Relaxed structures from a DFT study of these cases:
- a 2-atom W cluster on bare α-Al2O3(0001)
- a single W adatom on bare α-Al2O3(0001)
- a 3-atom W cluster on bare α-Al2O3(0001)
- a 4-atom W cluster on bare α-Al2O3(0001)
- a 5-atom W cluster on bare α-Al2O3(0001)
- a 6-atom W cluster on bare α-Al2O3(0001)

They can include metastable forms and reference structures, such as a clean host or a free molecule. Learned potentials proposed many of the starting structures, and made any amorphous part.

A slab (Al56O84W5), relaxed in rev-vdW-DF2 with the first 35 atoms held:
145
Lattice="12.5758 0 0 -6.2879 10.891 0 0 0 25.3" pbc="T T F"
Al 0.001 0 2
Al 8.085 1.556 2
Al 3.594 3.112 2
Al -0.897 4.668 2
Al 7.187 6.224 2
Al 2.696 7.78 2
Al -1.796 9.336 2
O 11.002 0.59 2.137
O 1.299 1.069 2.137
O 3.871 1.453 2.137
O 6.511 2.146 2.137
O 9.383 2.625 2.137
O -0.621 3.009 2.137
O 2.019 3.702 2.137
O 4.892 4.181 2.137
O 7.464 4.565 2.137
O -2.472 5.258 2.137
O 0.401 5.737 2.137
O 2.972 6.121 2.137
O 5.612 6.814 2.137
O -4.091 7.293 2.137
O -1.519 7.677 2.137
O 1.121 8.369 2.137
O 3.994 8.848 2.137
O 6.565 9.233 2.137
O -3.37 9.925 2.137
O -0.498 10.404 2.137
O 2.074 10.789 2.137
Al 5.39 1.038 3.002
Al 0.899 2.593 3.002
Al 8.984 4.149 3.002
Al 4.492 5.705 3.002
Al 0.001 7.261 3.002
Al -4.49 8.817 3.002
Al 3.594 10.373 3.002
Al 2.697 0.519 3.297
Al 10.778 2.077 3.302
Al 6.291 3.63 3.303
Al 1.794 5.187 3.306
Al -2.692 6.74 3.304
Al 5.389 8.297 3.299
Al 0.902 9.855 3.304
O 4.284 0.062 4.299
O 6.786 0.561 4.301
O 9.595 0.938 4.299
O -0.217 1.629 4.283
O 2.303 2.115 4.299
O 5.104 2.495 4.297
O 7.866 3.175 4.302
O 10.383 3.672 4.302
O 0.611 4.05 4.309
O 3.375 4.738 4.303
O 5.893 5.224 4.302
O 8.702 5.597 4.297
O -1.112 6.286 4.31
O 1.406 6.777 4.313
O 4.203 7.15 4.302
O 6.97 7.837 4.299
O -3.086 8.332 4.299
O -0.279 8.717 4.31
O 2.473 9.4 4.296
O 4.99 9.891 4.288
O -4.77 10.269 4.285
Al -0.005 0.009 5.144
Al 8.086 1.557 5.205
Al 3.592 3.12 5.186
Al -0.906 4.664 5.218
Al 7.199 6.212 5.192
Al 2.691 7.786 5.202
Al -1.789 9.33 5.199
Al 5.409 1.04 5.606
Al 0.888 2.617 5.639
Al 8.986 4.146 5.623
Al 4.486 5.696 5.615
Al 0.003 7.252 5.632
Al -4.476 8.798 5.625
Al 3.578 10.389 5.644
O 8.34 0.116 6.488
O 11.199 0.494 6.483
O 1.104 0.963 6.464
O 3.887 1.655 6.495
O 6.676 2.042 6.522
O 9.2 2.531 6.52
O -0.629 3.202 6.525
O 2.214 3.596 6.506
O 4.711 4.083 6.518
O 7.469 4.774 6.519
O -2.302 5.14 6.537
O 0.228 5.63 6.535
O 5.786 6.707 6.505
O 8.296 7.177 6.502
O -1.51 7.885 6.519
O 1.295 8.255 6.525
O 3.806 8.726 6.466
O 6.575 9.455 6.459
O -3.169 9.822 6.469
O 3.02 6.328 6.587
O -0.702 10.34 6.577
Al 2.682 0.519 7.319
Al 5.401 8.315 7.33
Al 10.767 2.043 7.532
Al 6.29 3.635 7.52
Al -2.696 6.744 7.536
Al 0.916 9.859 7.54
Al 1.79 5.17 7.557
Al 12.573 0 7.72
Al 8.101 1.538 7.809
Al 3.572 3.115 7.788
Al -0.875 4.63 7.832
Al 7.201 6.254 7.804
Al 2.708 7.829 7.831
Al -1.834 9.317 7.823
O 5.051 9.777 8.515
O 2.417 1.963 8.609
O -4.695 10.39 8.553
O 6.968 0.448 8.709
O 9.613 1.1 8.654
O -0.377 1.469 8.744
O 5.086 2.691 8.679
O 7.675 3.076 8.683
O -2.007 3.529 8.716
O 0.641 4.192 8.696
O 3.191 4.619 8.717
O 6.062 5.144 8.675
O 8.698 5.811 8.707
O -1.284 6.175 8.692
O 1.6 6.683 8.71
O 6.81 7.826 8.664
O -2.947 8.213 8.662
O -0.298 8.931 8.7
O 2.31 9.348 8.656
Al 5.386 1.028 8.82
Al 8.987 4.141 8.843
O 4.288 7.431 8.771
O -2.284 10.877 8.769
Al 4.477 5.714 8.867
Al 0.007 7.266 8.872
Al 0.905 2.602 9.338
Al -4.407 8.743 9.441
Al 3.48 10.42 9.409
W 2.193 0.418 10.299
W 5.504 8.845 10.294
W -0.314 0.569 10.926
W -5.111 9.878 11.877
W 4.345 9.898 11.932

A slab (Al56O84W5, net moment 2 μB), relaxed in PBEsol with the first 35 atoms held:
145
Lattice="12.5758 0 0 -6.2879 10.891 0 0 0 25.3" pbc="T T F"
Al 0.001 0 2
Al 8.085 1.556 2
Al 3.594 3.112 2
Al -0.897 4.668 2
Al 7.187 6.224 2
Al 2.696 7.78 2
Al -1.796 9.336 2
O 11.002 0.59 2.137
O 1.299 1.069 2.137
O 3.871 1.453 2.137
O 6.511 2.146 2.137
O 9.383 2.625 2.137
O -0.621 3.009 2.137
O 2.019 3.702 2.137
O 4.892 4.181 2.137
O 7.464 4.565 2.137
O -2.472 5.258 2.137
O 0.401 5.737 2.137
O 2.972 6.121 2.137
O 5.612 6.814 2.137
O -4.091 7.293 2.137
O -1.519 7.677 2.137
O 1.121 8.369 2.137
O 3.994 8.848 2.137
O 6.565 9.233 2.137
O -3.37 9.925 2.137
O -0.498 10.404 2.137
O 2.074 10.789 2.137
Al 5.39 1.038 3.002
Al 0.899 2.593 3.002
Al 8.984 4.149 3.002
Al 4.492 5.705 3.002
Al 0.001 7.261 3.002
Al -4.49 8.817 3.002
Al 3.594 10.373 3.002
Al 2.696 0.515 3.298
Al 10.774 2.072 3.292
Al 6.292 3.629 3.296
Al 1.802 5.192 3.296
Al -2.697 6.747 3.286
Al 5.388 8.299 3.299
Al 0.901 9.853 3.297
O 4.276 0.075 4.288
O 6.796 0.561 4.296
O 9.599 0.932 4.289
O -0.212 1.612 4.305
O 2.302 2.121 4.311
O 5.113 2.49 4.295
O 7.874 3.169 4.296
O 10.398 3.658 4.282
O 0.615 4.032 4.286
O 3.36 4.712 4.318
O 5.877 5.22 4.287
O 8.695 5.596 4.277
O -1.112 6.295 4.267
O 1.407 6.781 4.289
O 4.196 7.15 4.295
O 6.961 7.85 4.284
O -3.1 8.353 4.275
O -0.279 8.722 4.279
O 2.485 9.402 4.287
O 4.99 9.895 4.288
O -4.782 10.289 4.309
Al -0.892 4.687 5.133
Al 8.097 1.546 5.203
Al 3.623 3.091 5.212
Al 7.174 6.221 5.163
Al 2.695 7.788 5.204
Al -1.797 9.349 5.167
Al 6.262 10.875 5.218
Al 0.892 2.58 5.539
Al 5.407 1.037 5.611
Al 8.963 4.124 5.616
Al 4.474 5.707 5.611
Al 0.029 7.277 5.619
Al -4.499 8.845 5.623
Al 3.589 10.366 5.603
O -2.274 5.129 6.41
O 8.295 7.184 6.43
O -1.53 7.914 6.407
O 8.389 0.106 6.521
O 11.163 0.468 6.516
O 3.895 1.659 6.51
O 6.698 2.045 6.506
O 9.223 2.522 6.5
O -0.589 3.188 6.546
O 4.68 4.087 6.521
O 7.463 4.791 6.477
O 0.212 5.622 6.452
O 2.968 6.319 6.521
O 5.778 6.704 6.494
O 1.322 8.271 6.473
O 3.817 8.761 6.512
O 6.566 9.469 6.492
O -3.18 9.809 6.511
O -0.669 10.316 6.499
O 1.119 1.022 6.573
O 2.079 3.546 6.622
Al -2.688 6.738 7.218
Al 10.769 2.066 7.526
Al 6.323 3.64 7.522
Al 5.403 8.305 7.513
Al 0.898 9.832 7.524
Al 2.718 0.47 7.576
Al 1.755 5.243 7.577
Al -0.921 4.721 7.694
Al 8.098 1.591 7.804
Al 3.607 3.097 7.84
Al 7.203 6.233 7.751
Al 2.666 7.779 7.809
Al -1.761 9.306 7.763
Al -6.264 10.871 7.853
Al 0.931 2.608 8.23
O -1.284 6.335 8.455
O -0.392 1.563 8.637
O 7.716 3.12 8.648
O 8.792 5.784 8.565
O 6.818 7.751 8.616
O -2.948 8.163 8.627
O -0.262 8.87 8.613
O 6.99 0.45 8.665
O 9.617 1.18 8.694
O 2.48 1.972 8.661
O 5.141 2.698 8.68
O -2.038 3.683 8.737
O 0.531 4.257 8.69
O 3.176 4.64 8.679
O 6.098 5.127 8.661
Al 4.498 5.707 8.741
O 1.518 6.701 8.669
O 4.215 7.375 8.659
O 2.292 9.309 8.678
O 5.176 9.773 8.694
O -4.745 10.394 8.701
Al 3.595 10.389 8.709
O -2.175 10.807 8.688
Al 5.401 1.021 8.768
Al -4.521 8.771 9.249
Al 0.006 7.29 9.339
Al 8.873 4.164 9.396
W -2.656 6.735 10.123
W -1.316 4.433 10.656
W -0.881 6.491 11.897
W 9.448 4.771 12.031
W -3.119 7.177 12.399

A slab (Al56O84W5, net moment 2 μB), relaxed in rev-vdW-DF2 with the first 35 atoms held:
145
Lattice="12.5758 0 0 -6.2879 10.891 0 0 0 25.3" pbc="T T F"
Al 0.001 0 2
Al 8.085 1.556 2
Al 3.594 3.112 2
Al -0.897 4.668 2
Al 7.187 6.224 2
Al 2.696 7.78 2
Al -1.796 9.336 2
O 11.002 0.59 2.137
O 1.299 1.069 2.137
O 3.871 1.453 2.137
O 6.511 2.146 2.137
O 9.383 2.625 2.137
O -0.621 3.009 2.137
O 2.019 3.702 2.137
O 4.892 4.181 2.137
O 7.464 4.565 2.137
O -2.472 5.258 2.137
O 0.401 5.737 2.137
O 2.972 6.121 2.137
O 5.612 6.814 2.137
O -4.091 7.293 2.137
O -1.519 7.677 2.137
O 1.121 8.369 2.137
O 3.994 8.848 2.137
O 6.565 9.233 2.137
O -3.37 9.925 2.137
O -0.498 10.404 2.137
O 2.074 10.789 2.137
Al 5.39 1.038 3.002
Al 0.899 2.593 3.002
Al 8.984 4.149 3.002
Al 4.492 5.705 3.002
Al 0.001 7.261 3.002
Al -4.49 8.817 3.002
Al 3.594 10.373 3.002
Al 2.696 0.515 3.307
Al 10.774 2.072 3.301
Al 6.291 3.629 3.304
Al 1.802 5.191 3.304
Al -2.697 6.747 3.293
Al 5.388 8.299 3.306
Al 0.901 9.853 3.305
O 4.274 0.073 4.298
O 6.796 0.56 4.304
O 9.599 0.933 4.3
O -0.213 1.614 4.314
O 2.302 2.121 4.321
O 5.112 2.49 4.302
O 7.873 3.169 4.306
O 10.398 3.659 4.292
O 0.615 4.035 4.298
O 3.36 4.711 4.328
O 5.88 5.219 4.297
O 8.695 5.598 4.287
O -1.114 6.294 4.277
O 1.407 6.781 4.299
O 4.198 7.15 4.303
O 6.961 7.85 4.293
O -3.097 8.351 4.286
O -0.279 8.722 4.288
O 2.484 9.401 4.298
O 4.991 9.894 4.297
O -4.782 10.29 4.319
Al -0.893 4.687 5.148
Al 8.094 1.544 5.212
Al 3.622 3.09 5.222
Al 7.174 6.223 5.176
Al 2.698 7.786 5.213
Al -1.795 9.348 5.18
Al 6.262 10.877 5.228
Al 5.405 1.036 5.631
Al 0.893 2.583 5.563
Al 8.963 4.124 5.63
Al 4.476 5.705 5.631
Al 0.03 7.278 5.633
Al -4.499 8.845 5.637
Al 3.588 10.366 5.626
O -2.278 5.133 6.434
O -1.53 7.91 6.429
O 8.38 0.107 6.535
O 11.168 0.473 6.529
O 3.889 1.659 6.525
O 6.698 2.046 6.52
O 9.223 2.523 6.52
O 4.684 4.081 6.537
O 7.463 4.789 6.5
O 0.212 5.625 6.474
O 2.967 6.319 6.535
O 5.783 6.707 6.51
O 8.299 7.187 6.452
O 1.321 8.274 6.492
O 3.819 8.753 6.528
O 6.564 9.466 6.511
O -3.181 9.809 6.532
O -0.671 10.312 6.514
O 1.121 1.02 6.59
O -0.595 3.192 6.563
O 2.084 3.553 6.642
Al -2.688 6.74 7.249
Al 10.767 2.062 7.538
Al 6.32 3.639 7.536
Al 5.402 8.302 7.529
Al 0.897 9.835 7.539
Al 2.721 0.473 7.588
Al 1.761 5.246 7.589
Al -0.924 4.721 7.718
Al 8.094 1.586 7.821
Al 7.201 6.235 7.776
Al 2.67 7.781 7.827
Al -1.761 9.306 7.789
Al 3.612 3.1 7.856
Al -6.267 10.871 7.868
Al 0.934 2.61 8.309
O -1.28 6.333 8.496
O 8.786 5.782 8.603
O 6.82 7.756 8.642
O -0.261 8.871 8.641
O 6.984 0.452 8.696
O 9.614 1.176 8.72
O -0.395 1.561 8.667
O 2.488 1.975 8.693
O 5.14 2.693 8.71
O 7.714 3.116 8.668
O 0.531 4.262 8.719
O 3.183 4.642 8.71
O 6.094 5.13 8.691
O 1.523 6.703 8.692
O 4.215 7.37 8.69
O -2.951 8.167 8.663
O 2.296 9.311 8.706
O 5.172 9.777 8.722
O -4.748 10.399 8.721
O -2.171 10.809 8.715
O -2.043 3.684 8.764
Al 3.594 10.39 8.839
Al 5.4 1.021 8.877
Al 4.5 5.708 8.858
Al -4.526 8.781 9.286
Al 8.868 4.157 9.42
Al 0.016 7.294 9.368
W -2.653 6.736 10.181
W -1.316 4.402 10.713
W -0.862 6.481 11.95
W 9.43 4.756 12.081
W -3.105 7.184 12.472

A slab (Al56O84W6, net moment 4 μB), relaxed in r2SCAN+rVV10 with the first 35 atoms held:
146
Lattice="12.5758 0 0 -6.2879 10.891 0 0 0 25.3" pbc="T T F"
Al 0.001 0 2
Al 8.085 1.556 2
Al 3.594 3.112 2
Al -0.897 4.668 2
Al 7.187 6.224 2
Al 2.696 7.78 2
Al -1.796 9.336 2
O 11.002 0.59 2.137
O 1.299 1.069 2.137
O 3.871 1.453 2.137
O 6.511 2.146 2.137
O 9.383 2.625 2.137
O -0.621 3.009 2.137
O 2.019 3.702 2.137
O 4.892 4.181 2.137
O 7.464 4.565 2.137
O -2.472 5.258 2.137
O 0.401 5.737 2.137
O 2.972 6.121 2.137
O 5.612 6.814 2.137
O -4.091 7.293 2.137
O -1.519 7.677 2.137
O 1.121 8.369 2.137
O 3.994 8.848 2.137
O 6.565 9.233 2.137
O -3.37 9.925 2.137
O -0.498 10.404 2.137
O 2.074 10.789 2.137
Al 5.39 1.038 3.002
Al 0.899 2.593 3.002
Al 8.984 4.149 3.002
Al 4.492 5.705 3.002
Al 0.001 7.261 3.002
Al -4.49 8.817 3.002
Al 3.594 10.373 3.002
Al 2.698 0.519 3.288
Al 10.784 2.075 3.275
Al 6.285 3.634 3.283
Al 1.8 5.187 3.284
Al -2.696 6.745 3.278
Al 5.391 8.294 3.285
Al 0.895 9.85 3.286
O 4.285 0.064 4.286
O 6.811 0.552 4.306
O 9.582 0.924 4.285
O -0.217 1.604 4.29
O 2.304 2.112 4.296
O 5.109 2.486 4.292
O 7.861 3.181 4.275
O 10.38 3.663 4.26
O 0.622 4.04 4.261
O 3.382 4.732 4.285
O 5.883 5.233 4.275
O 8.69 5.601 4.273
O -1.109 6.288 4.266
O 1.401 6.78 4.284
O 4.196 7.171 4.298
O 6.965 7.847 4.274
O -3.092 8.344 4.276
O -0.283 8.717 4.278
O 2.484 9.399 4.288
O 4.995 9.9 4.278
O -4.768 10.27 4.282
Al -0.887 4.662 5.109
Al 8.078 1.584 5.174
Al 3.602 3.119 5.194
Al 7.171 6.228 5.164
Al 2.678 7.773 5.201
Al -1.794 9.336 5.171
Al -6.266 10.875 5.183
Al 3.597 10.356 5.514
Al 5.39 1.032 5.605
Al 0.929 2.58 5.616
Al 8.956 4.159 5.594
Al 4.489 5.71 5.599
Al 0.014 7.261 5.617
Al -4.494 8.828 5.607
O 9.187 2.505 6.418
O -0.612 3.228 6.407
O -2.278 5.145 6.403
O 8.296 7.184 6.435
O -1.532 7.886 6.433
O 11.134 0.467 6.489
O 1.092 0.949 6.5
O 3.877 1.652 6.497
O 6.709 2.017 6.489
O 2.195 3.604 6.483
O 4.706 4.092 6.498
O 7.454 4.788 6.458
O 0.209 5.611 6.461
O 2.977 6.335 6.493
O 5.785 6.711 6.481
O 1.311 8.258 6.458
O 3.811 8.815 6.533
O 6.569 9.451 6.462
O -3.187 9.798 6.503
O -0.67 10.305 6.491
O 8.491 0.061 6.627
Al 10.785 2.108 7.262
Al -2.707 6.723 7.271
Al 2.683 0.5 7.52
Al 6.306 3.644 7.504
Al 1.776 5.192 7.48
Al 5.413 8.3 7.51
Al 0.877 9.806 7.542
Al -0.908 4.668 7.654
Al 7.201 6.216 7.749
Al 8.088 1.615 7.811
Al 3.555 3.098 7.78
Al 2.642 7.746 7.814
Al -1.785 9.305 7.76
Al -6.26 10.884 7.795
Al 3.547 10.354 8.228
O 10.485 3.541 8.456
O 6.971 0.466 8.641
O -0.416 1.61 8.595
O 2.428 1.99 8.622
O 5.106 2.691 8.628
O 7.73 3.147 8.615
O 3.162 4.634 8.647
O 6.074 5.128 8.64
O 8.768 5.763 8.557
O -1.301 6.238 8.556
O 1.485 6.649 8.62
O 4.207 7.346 8.621
O 6.824 7.749 8.608
O -2.931 8.155 8.637
O -0.286 8.865 8.601
O 2.277 9.282 8.645
O 5.141 9.809 8.584
O -2.194 10.827 8.648
O 9.671 1.168 8.665
O 0.555 4.203 8.665
O -4.767 10.424 8.682
Al 5.382 1.028 8.785
Al 4.484 5.691 8.781
Al -4.495 8.784 9.115
Al 8.964 4.16 9.334
Al 0.956 2.514 9.356
Al 0.043 7.331 9.36
W 10.832 2.351 10.197
W -2.471 6.629 10.244
W 0.009 4.708 10.691
W -2.08 4.457 11.728
W -0.065 2.629 11.881
W -0.812 6.798 11.871

A slab (Al56O84W6, net moment 2 μB), relaxed in r2SCAN+rVV10 with the first 35 atoms held:
146
Lattice="12.5758 0 0 -6.2879 10.891 0 0 0 25.3" pbc="T T F"
Al 0.001 0 2
Al 8.085 1.556 2
Al 3.594 3.112 2
Al -0.897 4.668 2
Al 7.187 6.224 2
Al 2.696 7.78 2
Al -1.796 9.336 2
O 11.002 0.59 2.137
O 1.299 1.069 2.137
O 3.871 1.453 2.137
O 6.511 2.146 2.137
O 9.383 2.625 2.137
O -0.621 3.009 2.137
O 2.019 3.702 2.137
O 4.892 4.181 2.137
O 7.464 4.565 2.137
O -2.472 5.258 2.137
O 0.401 5.737 2.137
O 2.972 6.121 2.137
O 5.612 6.814 2.137
O -4.091 7.293 2.137
O -1.519 7.677 2.137
O 1.121 8.369 2.137
O 3.994 8.848 2.137
O 6.565 9.233 2.137
O -3.37 9.925 2.137
O -0.498 10.404 2.137
O 2.074 10.789 2.137
Al 5.39 1.038 3.002
Al 0.899 2.593 3.002
Al 8.984 4.149 3.002
Al 4.492 5.705 3.002
Al 0.001 7.261 3.002
Al -4.49 8.817 3.002
Al 3.594 10.373 3.002
Al 2.696 0.516 3.28
Al 10.781 2.074 3.287
Al 6.291 3.632 3.28
Al 1.795 5.188 3.28
Al -2.694 6.742 3.286
Al 5.39 8.298 3.287
Al 0.899 9.855 3.287
O 4.278 0.056 4.279
O 6.795 0.557 4.286
O 9.595 0.935 4.293
O -0.219 1.617 4.286
O 2.294 2.111 4.259
O 5.111 2.487 4.259
O 7.877 3.177 4.283
O 10.382 3.673 4.283
O 0.606 4.048 4.279
O 3.377 4.739 4.26
O 5.899 5.232 4.279
O 8.696 5.604 4.286
O -1.115 6.285 4.286
O 1.397 6.788 4.283
O 4.206 7.162 4.286
O 6.974 7.845 4.283
O -3.087 8.338 4.286
O -0.285 8.71 4.283
O 2.479 9.397 4.292
O 4.997 9.895 4.292
O -4.779 10.262 4.282
Al 3.594 3.112 5.099
Al 8.086 1.56 5.184
Al -0.902 4.663 5.179
Al 7.186 6.23 5.179
Al 2.692 7.778 5.184
Al -1.789 9.333 5.179
Al -6.284 10.889 5.184
Al 5.402 1.028 5.603
Al 0.885 2.588 5.603
Al 8.992 4.151 5.58
Al 4.494 5.72 5.603
Al -0.005 7.268 5.58
Al -4.493 8.808 5.581
Al 3.594 10.373 5.596
O 3.868 1.665 6.416
O 2.204 3.598 6.416
O 4.71 4.072 6.416
O 8.372 0.106 6.495
O 11.178 0.478 6.495
O 1.119 0.954 6.454
O 6.701 2.047 6.453
O 9.194 2.553 6.516
O -0.618 3.232 6.475
O 7.479 4.771 6.482
O -2.302 5.143 6.491
O 0.215 5.647 6.482
O 2.963 6.335 6.454
O 5.804 6.7 6.474
O 8.301 7.202 6.491
O -1.505 7.881 6.491
O 1.279 8.242 6.515
O 3.809 8.752 6.495
O 6.597 9.433 6.515
O -3.2 9.809 6.481
O -0.692 10.295 6.474
Al 2.706 0.514 7.388
Al 6.287 3.642 7.386
Al 1.788 5.18 7.387
Al 10.799 2.08 7.5
Al -2.694 6.742 7.485
Al 5.386 8.28 7.5
Al 0.886 9.868 7.5
Al 3.594 3.112 7.605
Al 0.014 0.029 7.78
Al 8.055 1.553 7.78
Al -0.876 4.649 7.774
Al 7.16 6.215 7.774
Al 2.713 7.755 7.78
Al -1.79 9.363 7.774
O 2.461 2 8.523
O 5.124 2.686 8.521
O 3.198 4.65 8.522
O 4.086 0.025 8.621
O 6.918 0.461 8.62
O 9.596 1.144 8.635
O -0.363 1.559 8.621
O 0.675 4.23 8.622
O 6.022 5.081 8.622
O 8.695 5.8 8.623
O -1.285 6.186 8.623
O 4.228 7.316 8.62
O -2.916 8.241 8.623
O 2.297 9.294 8.634
O 5.177 9.789 8.635
O 7.646 3.088 8.663
O -2.005 3.561 8.65
Al 8.983 4.138 8.716
O 1.588 6.634 8.662
Al 0.01 7.266 8.717
O 6.783 7.736 8.65
Al -4.499 8.822 8.716
O -0.283 8.929 8.65
O -4.741 10.505 8.662
Al 3.594 10.373 8.75
Al 5.396 1.013 9.203
Al 0.877 2.601 9.203
Al 4.511 5.722 9.203
W 3.046 1.729 10.598
W 5.075 3.329 10.594
W 2.673 4.281 10.595
W 4.55 2.066 12.656
W 2.223 2.817 12.664
W 4.034 4.461 12.652

A slab (Al56O84W6, net moment 2 μB), relaxed in r2SCAN+rVV10 with the first 35 atoms held:
146
Lattice="12.5758 0 0 -6.2879 10.891 0 0 0 25.3" pbc="T T F"
Al 0.001 0 2
Al 8.085 1.556 2
Al 3.594 3.112 2
Al -0.897 4.668 2
Al 7.187 6.224 2
Al 2.696 7.78 2
Al -1.796 9.336 2
O 11.002 0.59 2.137
O 1.299 1.069 2.137
O 3.871 1.453 2.137
O 6.511 2.146 2.137
O 9.383 2.625 2.137
O -0.621 3.009 2.137
O 2.019 3.702 2.137
O 4.892 4.181 2.137
O 7.464 4.565 2.137
O -2.472 5.258 2.137
O 0.401 5.737 2.137
O 2.972 6.121 2.137
O 5.612 6.814 2.137
O -4.091 7.293 2.137
O -1.519 7.677 2.137
O 1.121 8.369 2.137
O 3.994 8.848 2.137
O 6.565 9.233 2.137
O -3.37 9.925 2.137
O -0.498 10.404 2.137
O 2.074 10.789 2.137
Al 5.39 1.038 3.002
Al 0.899 2.593 3.002
Al 8.984 4.149 3.002
Al 4.492 5.705 3.002
Al 0.001 7.261 3.002
Al -4.49 8.817 3.002
Al 3.594 10.373 3.002
Al 2.698 0.52 3.279
Al 10.777 2.076 3.279
Al 6.289 3.631 3.286
Al 1.797 5.186 3.287
Al -2.694 6.743 3.285
Al 5.39 8.295 3.279
Al 0.901 9.854 3.285
O 4.283 0.065 4.282
O 6.787 0.562 4.282
O 9.587 0.937 4.277
O -0.215 1.627 4.261
O 2.305 2.12 4.282
O 5.101 2.492 4.288
O 7.866 3.174 4.285
O 10.38 3.676 4.281
O 0.613 4.049 4.288
O 3.378 4.733 4.286
O 5.894 5.225 4.287
O 8.697 5.598 4.282
O -1.112 6.285 4.288
O 1.406 6.784 4.293
O 4.204 7.149 4.283
O 6.973 7.834 4.277
O -3.087 8.335 4.283
O -0.283 8.715 4.29
O 2.475 9.397 4.284
O 4.987 9.891 4.258
O -4.771 10.268 4.259
Al 6.286 10.89 5.099
Al 8.08 1.553 5.178
Al 3.591 3.119 5.181
Al -0.902 4.667 5.182
Al 7.194 6.22 5.178
Al 2.701 7.78 5.185
Al -1.793 9.335 5.177
Al 5.399 1.039 5.581
Al 0.896 2.608 5.604
Al 8.976 4.155 5.581
Al 4.49 5.696 5.583
Al 0.007 7.261 5.594
Al -4.481 8.805 5.599
Al 3.579 10.372 5.604
O 11.187 0.495 6.415
O 1.116 0.963 6.426
O 3.812 8.732 6.449
O 6.561 9.449 6.403
O -3.176 9.822 6.444
O 8.359 0.121 6.469
O 3.88 1.655 6.487
O 6.676 2.034 6.489
O 9.193 2.538 6.479
O -0.631 3.22 6.46
O 2.208 3.58 6.487
O 4.703 4.087 6.491
O 7.475 4.773 6.49
O -2.312 5.136 6.503
O 0.22 5.64 6.492
O 3.009 6.321 6.523
O 5.784 6.702 6.48
O 8.29 7.183 6.471
O -1.503 7.885 6.483
O 1.3 8.259 6.497
O -0.69 10.332 6.516
Al 2.692 0.511 7.364
Al 10.762 2.068 7.409
Al 5.405 8.301 7.373
Al 6.282 3.634 7.485
Al 1.793 5.173 7.501
Al -2.702 6.753 7.486
Al 0.922 9.862 7.503
Al 12.572 0.003 7.608
Al 8.094 1.542 7.769
Al 3.559 3.095 7.781
Al -0.884 4.644 7.772
Al 7.189 6.261 7.775
Al 2.713 7.817 7.786
Al -1.816 9.33 7.769
O 5.139 9.786 8.488
O -4.759 10.418 8.499
O 6.968 0.451 8.648
O 9.634 1.123 8.609
O -0.406 1.524 8.56
O 2.415 1.945 8.647
O 5.093 2.685 8.627
O 7.687 3.079 8.622
O 0.63 4.212 8.619
O 6.06 5.136 8.621
O 8.697 5.822 8.648
O -1.292 6.182 8.627
O 1.589 6.682 8.638
O 6.788 7.825 8.624
O -2.932 8.224 8.604
O -0.28 8.925 8.633
O 2.34 9.349 8.626
Al 5.382 1.024 8.732
O -2.013 3.533 8.652
Al 8.984 4.157 8.722
O 3.187 4.62 8.655
Al 4.476 5.713 8.733
O 4.249 7.401 8.673
O -2.249 10.863 8.666
Al 0.003 7.261 8.754
Al 0.89 2.621 9.203
Al -4.43 8.751 9.249
Al 3.585 10.4 9.196
W 1.671 0.315 10.482
W 5.781 9.411 10.516
W 11.766 1.067 10.694
W -5.01 9.564 12.231
W 5.093 10.351 12.631
W 0.656 1 12.693
